Relaxed structures: Fd-3m TiW(100) [bcc (100)] on I41/amd ZrSiO4(110)

4 cells of TiW(100) on 3 of ZrSiO4(110), with [01-1] along [1-10]; the film is strained by +4.2% and +0.2% in the plane and −2.8% along its normal. The learned potential PET-MAD placed the film on the substrate, for up to three pairs of terminations. DFT then relaxed up to 6 Å on each side of the interface, with the rest of the substrate held and the rest of the film rigid, and the same atoms of each slab alone.

The interface (96 O, 24 Si, 32 Ti, 32 W and 24 Zr atoms), relaxed in r2SCAN+rVV10:
208
Lattice="-7.8639 5.0422 0 -0.9175 -10.0844 0 0 0 44.8" pbc="T T F"
O -2.27 -8.991 7.1
O -1.866 -6.146 7.085
O -4.586 -3.949 7.1
O -4.182 -1.104 7.085
O -6.901 1.093 7.1
O -6.497 3.938 7.085
Si -2.075 -7.565 7.888
Si -4.39 -2.522 7.888
Si -6.706 2.52 7.888
Zr -6.01 -5.044 8.131
Zr -0.462 -5.044 8.131
Zr -2.777 -0.002 8.131
O -3.428 -7.848 8.83
O -0.733 -7.268 8.845
O -5.744 -2.806 8.83
O -3.048 -2.226 8.845
O -8.059 2.237 8.83
O -5.364 2.816 8.845
O -4.563 -5.456 9.54
O -7.46 -4.624 9.531
O -1.912 -4.624 9.531
O -6.878 -0.414 9.54
O -1.33 -0.414 9.54
O -4.227 0.418 9.531
Si -3.234 -5.042 10.387
Zr -7.165 -2.52 10.36
Zr -1.617 -2.52 10.36
Si -5.55 0.001 10.387
Si -0.001 0.001 10.387
Zr -3.932 2.522 10.36
O -1.053 -8.723 11.247
O -3.094 -6.405 11.242
O -3.369 -3.68 11.247
O -5.409 -1.363 11.242
O -5.684 1.362 11.247
O -7.724 3.679 11.242
O -5.868 -6.407 11.842
O -6.145 -3.678 11.84
O -0.597 -3.678 11.84
O -8.183 -1.365 11.842
O -2.635 -1.365 11.842
O -2.912 1.364 11.84
Zr -2.075 -7.563 12.708
Si -6.007 -5.042 12.708
Si -0.459 -5.042 12.708
Zr -4.391 -2.521 12.708
Si -2.774 0 12.708
Zr -6.706 2.521 12.708
O -7.311 -5.481 13.569
O -1.763 -5.481 13.569
O -4.703 -4.604 13.569
O -4.078 -0.438 13.569
O -7.018 0.438 13.569
O -1.47 0.438 13.569
O -3.545 -7.125 14.182
O -8.469 -2.959 14.182
O -2.921 -2.96 14.182
O -5.861 -2.083 14.182
O -0.312 -2.083 14.182
O -5.236 2.083 14.182
Zr -3.233 -5.042 15.043
Si -7.165 -2.521 15.043
Si -1.616 -2.521 15.043
Zr -5.548 0 15.043
Zr 0 0 15.043
Si -3.932 2.521 15.043
O -4.995 -6.195 15.904
O -7.019 -3.889 15.904
O -1.471 -3.889 15.904
O -7.311 -1.153 15.904
O -1.762 -1.153 15.904
O -3.786 1.153 15.904
O -1.929 -8.932 16.517
O -2.221 -6.195 16.517
O -4.245 -3.889 16.517
O -4.537 -1.153 16.517
O -6.56 1.153 16.517
O -6.852 3.889 16.517
Si -2.075 -7.563 17.378
Zr -6.007 -5.042 17.378
Zr -0.459 -5.042 17.378
Si -4.391 -2.521 17.378
Zr -2.774 0 17.378
Si -6.706 2.521 17.378
O -3.38 -8.002 18.24
O -0.771 -7.125 18.24
O -5.695 -2.959 18.24
O -3.086 -2.083 18.24
O -8.01 2.083 18.24
O -5.402 2.959 18.24
O -4.537 -5.481 18.852
O -7.477 -4.604 18.852
O -1.929 -4.604 18.852
O -6.853 -0.438 18.852
O -1.304 -0.438 18.852
O -4.244 0.438 18.852
Si -3.233 -5.042 19.714
Zr -7.165 -2.521 19.714
Zr -1.616 -2.521 19.714
Si -5.548 0 19.714
Si 0 0 19.714
Zr -3.932 2.521 19.714
O -1.062 -8.718 20.573
O -3.081 -6.411 20.572
O -3.395 -3.678 20.574
O -5.405 -1.373 20.567
O -5.695 1.367 20.576
O -7.711 3.682 20.586
O -5.856 -6.408 21.205
O -6.183 -3.679 21.204
O -0.624 -3.666 21.197
O -8.168 -1.358 21.196
O -2.606 -1.378 21.173
O -2.922 1.354 21.184
Zr -2.053 -7.564 22.044
Zr -4.413 -2.528 22.048
Si -2.763 -0.017 22.039
Si -6.024 -5.045 22.072
Si -0.466 -5.032 22.06
Zr -6.702 2.517 22.058
O -1.745 -5.494 22.943
O -4.748 -4.57 22.946
O -4.056 -0.509 22.882
O -1.488 0.435 22.931
O -7.032 0.48 22.906
O -7.285 -5.514 22.971
O -3.515 -7.118 23.464
O -2.93 -3.014 23.484
O -5.229 2.052 23.546
O -8.477 -2.951 23.567
O -0.28 -2.122 23.599
O -5.89 -2.039 23.555
Zr -5.52 0.005 24.328
Si -3.854 2.423 24.338
Zr -3.28 -5.073 24.375
Si -1.638 -2.577 24.352
Si -7.213 -2.412 24.439
Zr -0.014 0.006 24.384
O -3.596 1.004 25.062
O -4.974 -6.271 25.165
O -7.41 -0.984 25.226
O -1.554 -3.956 25.272
O -1.876 -1.251 25.272
O -6.934 -3.721 25.37
Ti -0.997 -5.566 26.682
Ti -2.562 0.268 26.653
Ti -5.498 -3.346 26.882
Ti -6.541 2.982 26.989
W -8.375 -4.021 27.085
W -1.955 -2.658 27.12
W -6.046 -0.378 27.146
W -4.481 -6.409 27.175
Ti -3.245 -4.561 28.336
W -2.467 -7.734 28.364
W -3.978 -1.458 28.419
Ti -4.682 1.637 28.37
Ti -0.735 -0.833 28.481
W -7.909 1.107 28.494
W -6.36 -5.265 28.555
Ti -7.232 -2.112 28.551
Ti -2.018 -2.686 29.95
Ti -4.365 -6.521 29.993
W -1.275 -5.85 29.995
Ti -8.403 -4.004 29.995
W -5.153 -3.343 30.018
Ti -5.927 -0.194 29.987
W -2.749 0.442 29.963
W -6.669 2.932 30.025
Ti -2.451 -7.769 31.553
Ti -6.378 -5.243 31.597
W -3.204 -4.601 31.57
W -7.151 -2.09 31.584
Ti -3.958 -1.44 31.558
W -0.803 -0.824 31.584
Ti -7.913 1.055 31.583
W -4.705 1.683 31.571
W -4.422 -6.498 33.102
Ti -1.247 -5.867 33.096
W -8.354 -3.977 33.102
Ti -5.179 -3.346 33.096
W -1.997 -2.716 33.102
W -5.929 -0.195 33.102
Ti -2.755 0.436 33.096
Ti -6.687 2.957 33.096
W -2.459 -7.759 34.631
W -6.391 -5.238 34.631
W -3.966 -1.456 34.631
W -7.898 1.065 34.631
Ti -3.215 -4.608 34.672
Ti -7.147 -2.087 34.672
Ti -0.79 -0.826 34.672
Ti -4.722 1.695 34.672
Ti -4.427 -6.499 36.235
W -1.245 -5.869 36.219
Ti -8.359 -3.978 36.235
W -5.177 -3.348 36.219
Ti -2.003 -2.717 36.235
Ti -5.935 -0.196 36.235
W -2.753 0.434 36.219
W -6.684 2.955 36.219
W -3.207 -4.614 37.511
W -7.139 -2.093 37.511
W -0.783 -0.832 37.511
W -4.714 1.689 37.511
Ti -2.464 -7.748 37.746
Ti -6.396 -5.226 37.746
Ti -3.971 -1.445 37.746
Ti -7.903 1.076 37.746

The strained slab of Fd-3m TiW(100) [bcc (100)] alone (32 Ti and 32 W atoms), relaxed in r2SCAN+rVV10:
64
Lattice="-7.8639 5.0422 0 -0.9175 -10.0844 0 0 0 24" pbc="T T F"
Ti -1.224 -5.971 6.625
Ti -5.155 -3.451 6.624
Ti -2.731 0.331 6.624
Ti -6.663 2.853 6.624
W -4.4 -6.6 6.885
W -8.332 -4.079 6.885
W -1.975 -2.819 6.886
W -5.908 -0.297 6.885
W -2.435 -7.861 8.126
W -6.367 -5.34 8.126
Ti -3.189 -4.709 8.066
Ti -7.121 -2.188 8.065
W -3.942 -1.558 8.126
Ti -0.764 -0.927 8.066
W -7.874 0.963 8.126
Ti -4.696 1.593 8.065
Ti -4.402 -6.6 9.638
Ti -8.334 -4.079 9.638
Ti -1.977 -2.819 9.638
Ti -5.909 -0.298 9.638
W -1.223 -5.97 9.67
W -5.155 -3.448 9.67
W -2.73 0.333 9.67
W -6.662 2.854 9.67
W -3.189 -4.709 11.239
W -7.121 -2.188 11.239
W -0.764 -0.928 11.239
W -4.696 1.593 11.239
Ti -2.434 -7.861 11.25
Ti -6.366 -5.34 11.25
Ti -3.941 -1.558 11.25
Ti -7.873 0.962 11.251
W -4.399 -6.601 12.768
Ti -1.225 -5.97 12.762
W -8.331 -4.08 12.768
Ti -5.157 -3.449 12.762
W -1.975 -2.819 12.768
W -5.907 -0.298 12.768
Ti -2.732 0.333 12.762
Ti -6.664 2.854 12.762
W -2.436 -7.862 14.297
W -6.368 -5.341 14.297
Ti -3.193 -4.71 14.337
Ti -7.124 -2.189 14.337
W -3.944 -1.559 14.297
Ti -0.768 -0.929 14.337
W -7.875 0.962 14.297
Ti -4.7 1.592 14.337
Ti -4.405 -6.602 15.901
W -1.223 -5.971 15.885
Ti -8.337 -4.081 15.901
W -5.155 -3.45 15.885
Ti -1.98 -2.82 15.901
Ti -5.912 -0.299 15.901
W -2.73 0.332 15.885
W -6.662 2.853 15.885
W -3.185 -4.716 17.176
W -7.117 -2.195 17.176
W -0.76 -0.935 17.176
W -4.692 1.586 17.176
Ti -2.442 -7.85 17.411
Ti -6.374 -5.329 17.411
Ti -3.949 -1.548 17.411
Ti -7.881 0.973 17.411
